Relaxed surfaces of NiAs2O6 (P-31m)

Miller indices refer to the conventional cell with roughly a = 4.8 Å, c = 4.4 Å. A slab's termination, or an adsorbate's site, needn't be the most stable one. Unless it was free, the lattice is the bulk crystal's, which may come from another functional.

A (0001) slab (16 As, 8 Ni and 48 O atoms), relaxed in r2SCAN:
72
Lattice="4.7729 0 0 0 8.2669 0 0 0 31.6919" pbc="T T F"
Ni 0.002 0 7.57
O 2.99 0 8.137
O 0.911 1.534 8.144
O 0.911 6.733 8.144
O 3.295 2.546 8.17
O 0.595 4.133 8.187
O 3.295 5.721 8.17
As 2.416 1.416 9.219
As 4.753 2.795 9.173
As 4.753 5.472 9.173
As 2.416 6.851 9.219
O 1.717 0 10.16
O 3.948 1.457 10.206
O 1.52 2.646 10.196
O 4.072 4.133 10.232
O 1.52 5.621 10.196
O 3.948 6.81 10.206
Ni 0.007 0 11.435
Ni 2.38 4.133 11.418
O 3.044 0 12.623
O 0.865 1.494 12.626
O 3.248 2.637 12.624
O 0.662 4.133 12.626
O 3.248 5.63 12.624
O 0.865 6.773 12.626
As 2.387 1.378 13.634
As 4.772 2.756 13.63
As 4.772 5.511 13.63
As 2.387 6.889 13.634
O 1.724 0 14.639
O 3.912 1.492 14.638
O 1.524 2.641 14.638
O 4.109 4.133 14.636
O 1.524 5.626 14.638
O 3.912 6.775 14.638
Ni 0.001 0 15.847
Ni 2.385 4.133 15.845
O 3.051 0 17.055
O 0.862 1.492 17.054
O 3.247 2.642 17.054
O 0.662 4.133 17.052
O 3.247 5.625 17.054
O 0.862 6.775 17.054
As 2.387 1.378 18.061
As 0 2.755 18.058
As 0 5.512 18.058
As 2.387 6.889 18.061
O 1.725 0 19.066
O 3.911 1.496 19.068
O 1.522 2.639 19.066
O 4.115 4.133 19.069
O 1.522 5.628 19.066
O 3.911 6.771 19.068
Ni 0.006 0 20.274
Ni 2.38 4.133 20.257
O 3.087 0 21.46
O 0.867 1.488 21.495
O 3.211 2.676 21.486
O 0.669 4.133 21.532
O 3.211 5.591 21.486
O 0.867 6.779 21.495
As 2.407 1.338 22.519
As 4.743 2.717 22.473
As 4.743 5.55 22.473
As 2.407 6.929 22.519
O 1.792 0 23.504
O 3.864 1.588 23.522
O 1.476 2.6 23.548
O 1.476 5.667 23.548
O 3.864 6.679 23.522
O 4.169 4.133 23.555
Ni 2.385 4.133 24.122

A (0001) slab (8 As, 4 Ni and 24 O atoms, net moment 1.6 μB), relaxed in r2SCAN with the first 18 atoms held:
36
Lattice="4.7729 0 0 -2.3865 4.1335 0 0 0 30.4845" pbc="T T F"
O 3.048 0 11.418
O 0.862 1.494 11.418
O -1.524 2.64 11.418
As 2.386 1.378 12.425
As 0 2.756 12.425
O 1.725 0 13.431
O -0.862 1.494 13.431
O 1.524 2.64 13.431
Ni 0 0 14.639
O 3.048 0 15.846
O 0.862 1.494 15.846
O -1.524 2.64 15.846
As 2.386 1.378 16.853
As 0 2.756 16.853
O 1.725 0 17.859
O -0.862 1.494 17.859
O 1.524 2.64 17.859
Ni 0 0 19.067
O 3.008 0 7.049
O 0.882 1.528 7.049
O -1.504 2.605 7.049
As 2.386 1.378 7.958
As 0 2.756 7.958
O 1.671 0 9.059
O -0.835 1.447 9.059
O 1.551 2.686 9.059
Ni 0 0 10.083
O 3.086 0 20.35
O 0.843 1.461 20.35
O -1.543 2.673 20.35
As 2.386 1.378 21.324
As 0 2.756 21.324
O 1.823 0 22.404
O -0.911 1.579 22.404
O 1.475 2.555 22.404
Ni 0 0 23.009

A (10-12) slab (24 As, 12 Ni and 72 O atoms), relaxed in r2SCAN:
108
Lattice="4.7729 0 0 0 18.7563 0 0 0 25.513" pbc="T T F"
O 2.797 8.182 6.893
O 2.797 17.561 6.893
O 1.985 1.808 7.148
O 1.985 11.186 7.148
O 0.871 6.491 7.583
O 0.871 15.869 7.583
As 2.673 0.384 7.703
As 2.673 9.762 7.703
O 3.235 5.502 8.048
O 3.235 14.88 8.048
Ni 2.354 3.563 8.06
Ni 2.354 12.942 8.06
O 4.187 0.746 8.24
O 4.187 10.124 8.24
As 2.327 7.144 8.37
As 2.327 16.522 8.37
O 0.608 4.132 8.837
O 0.608 13.51 8.837
O 1.708 8.853 8.902
O 1.708 18.231 8.902
As 4.758 5.899 9.025
As 4.758 15.277 9.025
O 3.875 7.457 9.322
O 3.875 16.836 9.322
O 3.242 2.873 9.673
O 3.242 12.251 9.673
O 1.511 6.442 9.901
Ni 0.024 9.356 9.9
O 1.511 15.82 9.901
Ni 0.024 18.735 9.9
O 0.891 1.904 10.212
O 0.891 11.282 10.212
As 0.002 3.483 10.46
As 0.002 12.861 10.46
O 4.093 5.163 10.598
O 4.093 14.541 10.598
O 3.054 0.6 10.946
O 3.054 9.978 10.946
As 2.385 2.283 11.19
As 2.385 11.661 11.19
O 1.522 3.893 11.395
O 1.522 13.271 11.395
O 0.867 8.632 11.61
O 0.866 18.01 11.61
Ni 2.378 5.76 11.694
Ni 2.378 15.138 11.694
O 3.921 2.867 11.973
O 3.921 12.245 11.973
O 3.253 7.635 12.104
O 3.253 17.013 12.104
As 2.389 9.217 12.447
As 2.389 18.595 12.447
O 1.722 1.54 12.716
O 1.722 10.918 12.716
O 0.665 6.286 12.797
O 0.665 15.664 12.797
As 4.77 7.986 13.066
As 4.77 17.364 13.066
O 3.906 0.19 13.409
O 3.907 9.568 13.409
O 3.238 4.958 13.54
O 3.238 14.336 13.54
Ni 0.008 2.065 13.819
Ni 0.008 11.443 13.819
O 1.52 8.571 13.903
O 1.52 17.949 13.903
O 0.865 3.933 14.118
O 0.865 13.311 14.118
As 0.002 5.542 14.323
As 0.002 14.92 14.323
O 4.105 7.225 14.567
O 4.105 16.603 14.567
O 3.066 2.662 14.915
O 3.066 12.041 14.915
As 2.385 4.342 15.053
As 2.384 13.72 15.053
O 1.496 5.921 15.301
O 1.496 15.299 15.301
O 0.876 1.383 15.611
Ni 2.363 7.847 15.613
O 0.876 10.762 15.611
Ni 2.363 17.225 15.613
O 3.918 4.952 15.84
O 3.918 14.33 15.84
O 3.284 0.368 16.191
O 3.284 9.746 16.191
As 2.402 1.927 16.488
As 2.401 11.305 16.488
O 0.679 8.35 16.611
O 0.679 17.729 16.611
O 1.778 3.693 16.676
O 1.778 13.071 16.676
As 0.059 0.681 17.143
As 0.059 10.059 17.143
O 2.972 7.079 17.272
O 2.972 16.457 17.273
O 3.924 2.323 17.465
Ni 0.032 4.262 17.453
O 3.924 11.701 17.465
Ni 0.032 13.64 17.453
As 4.486 7.441 17.81
As 4.486 16.819 17.81
O 1.516 1.334 17.93
O 1.516 10.712 17.93
O 0.402 6.017 18.365
O 0.402 15.395 18.365
O 4.362 9.021 18.62
O 4.362 18.399 18.62

A (10-11) slab (16 As, 8 Ni and 48 O atoms), relaxed in r2SCAN:
72
Lattice="4.7729 0 0 0 12.1149 0 0 0 25.256" pbc="T T F"
O 3.33 2.656 7.011
O 0.944 8.714 7.011
O 4.109 5.17 7.221
O 1.723 11.228 7.221
O 0.85 1.944 7.711
As 4.642 3.661 7.747
O 3.236 8.002 7.711
As 2.255 9.719 7.747
Ni 2.508 6.029 8.148
Ni 0.121 12.087 8.148
O 1.537 4.172 8.243
O 3.923 10.229 8.243
As 2.36 2.497 8.495
As 4.747 8.555 8.495
O 3.064 0.851 8.899
O 0.677 6.909 8.899
O 3.868 3.356 9.299
O 1.481 9.414 9.299
O 3.257 5.905 10.01
O 0.871 11.962 10.01
O 1.691 2.332 10.223
O 4.077 8.39 10.223
As 2.395 0.687 10.59
As 0.009 6.745 10.59
O 0.868 5.134 10.839
O 3.255 11.192 10.839
Ni 0 3.227 11.139
Ni 2.387 9.284 11.139
O 3.91 1.333 11.378
O 1.523 7.391 11.378
As 2.386 5.791 11.618
As 4.772 11.848 11.618
O 3.045 4.113 11.947
O 0.659 10.171 11.947
O 1.524 0.557 12.204
O 3.911 6.614 12.204
O 0.862 3.096 13.052
O 3.248 9.154 13.052
O 1.728 5.597 13.309
O 4.114 11.655 13.309
As 2.387 3.92 13.638
As 0.001 9.977 13.638
O 3.25 2.32 13.878
O 0.863 8.377 13.878
Ni 2.386 0.426 14.117
Ni 0 6.484 14.117
O 3.905 4.576 14.417
O 1.518 10.634 14.417
As 4.764 2.966 14.666
As 2.378 9.023 14.666
O 0.695 1.321 15.033
O 3.082 7.378 15.033
O 1.516 3.806 15.246
O 3.902 9.863 15.246
O 3.292 0.297 15.957
O 0.905 6.354 15.957
O 4.096 2.802 16.357
O 1.709 8.859 16.357
As 0.026 1.156 16.761
As 2.413 7.213 16.761
O 3.236 5.539 17.013
O 0.85 11.596 17.013
Ni 2.265 3.681 17.108
Ni 4.652 9.739 17.108
O 1.537 1.709 17.545
As 0.131 6.049 17.509
O 3.923 7.766 17.545
As 2.518 12.107 17.509
O 0.664 4.54 18.035
O 3.05 10.598 18.035
O 3.829 0.997 18.245
O 1.443 7.054 18.245

A (2-1-12) slab (28 As, 14 Ni and 84 O atoms), relaxed in r2SCAN:
126
Lattice="8.2669 0 0 0 13.0212 0 0 0 26.0942" pbc="T T F"
O 0 0.506 7.091
O 0 7.017 7.091
O 1.537 5.033 7.823
O 6.73 5.033 7.823
O 1.537 11.544 7.823
O 6.73 11.544 7.823
Ni 0 3.815 8.216
Ni 0 10.325 8.216
As 1.306 0.137 8.28
As 6.961 0.137 8.28
As 1.305 6.647 8.28
As 6.961 6.647 8.28
O 1.562 1.986 8.375
O 6.704 1.986 8.375
O 1.562 8.497 8.374
O 6.704 8.497 8.374
O 4.133 2.328 8.591
O 4.133 8.839 8.591
O 2.734 0.187 9.406
O 5.533 0.187 9.406
O 2.734 6.698 9.406
O 5.533 6.698 9.406
O 0 0.072 9.525
O 0 6.583 9.525
As 2.79 2.029 9.711
As 5.477 2.029 9.711
As 2.79 8.54 9.711
As 5.477 8.54 9.711
Ni 4.133 5.261 9.914
Ni 4.133 11.771 9.914
O 2.632 3.838 10.077
O 5.635 3.838 10.077
O 2.632 10.349 10.078
O 5.635 10.349 10.078
O 0 3.957 10.221
O 0 10.468 10.221
O 4.133 1.813 10.96
O 4.133 8.323 10.96
O 1.508 1.95 11.06
O 6.759 1.95 11.06
O 1.508 8.461 11.06
O 6.759 8.461 11.06
As 1.391 3.736 11.397
As 6.876 3.736 11.397
As 1.391 10.246 11.397
As 6.876 10.246 11.397
Ni 0 0.52 11.489
Ni 0 7.031 11.489
O 1.494 5.552 11.722
O 6.773 5.552 11.722
O 1.494 12.063 11.722
O 6.773 12.063 11.722
O 4.133 5.706 11.874
O 4.133 12.217 11.874
O 0 3.524 12.576
O 0 10.034 12.576
O 2.637 3.689 12.738
O 5.63 3.689 12.738
O 2.637 10.199 12.738
O 5.63 10.199 12.738
Ni 4.133 2.237 13.047
As 2.74 5.492 13.047
As 5.527 5.492 13.047
Ni 4.133 8.748 13.047
As 2.74 12.003 13.047
As 5.527 12.003 13.047
O 2.637 0.785 13.356
O 5.63 0.785 13.356
O 2.637 7.296 13.356
O 5.63 7.296 13.356
O 0 0.95 13.519
O 0 7.461 13.519
O 4.133 5.278 14.221
O 4.133 11.789 14.221
O 1.494 5.433 14.372
O 6.773 5.433 14.372
O 1.494 11.943 14.372
O 6.773 11.943 14.372
Ni 0 3.954 14.605
Ni 0 10.465 14.605
As 1.391 0.738 14.697
As 6.876 0.738 14.697
As 1.391 7.249 14.697
As 6.876 7.249 14.697
O 1.508 2.524 15.034
O 6.759 2.524 15.034
O 1.508 9.034 15.034
O 6.759 9.034 15.034
O 4.133 2.661 15.134
O 4.133 9.172 15.134
O 0 0.517 15.873
O 0 7.028 15.873
O 2.632 0.636 16.017
O 5.635 0.636 16.017
O 2.632 7.146 16.017
O 5.635 7.146 16.017
Ni 4.133 5.724 16.18
Ni 4.133 12.234 16.18
As 2.79 2.445 16.384
As 5.477 2.445 16.384
As 2.79 8.955 16.383
As 5.477 8.955 16.383
O 0 4.402 16.569
O 0 10.912 16.569
O 2.734 4.287 16.688
O 5.533 4.287 16.688
O 2.734 10.798 16.688
O 5.533 10.798 16.688
O 4.133 2.146 17.503
O 4.133 8.656 17.503
O 1.562 2.488 17.72
O 6.704 2.488 17.72
O 1.562 8.999 17.72
O 6.704 8.999 17.72
As 1.306 4.337 17.814
As 6.961 4.337 17.814
As 1.305 10.848 17.814
As 6.961 10.848 17.814
Ni 0 0.659 17.878
Ni 0 7.17 17.878
O 1.537 5.951 18.272
O 6.73 5.951 18.272
O 1.537 12.462 18.272
O 6.73 12.462 18.272
O 0 3.968 19.003
O 0 10.478 19.003
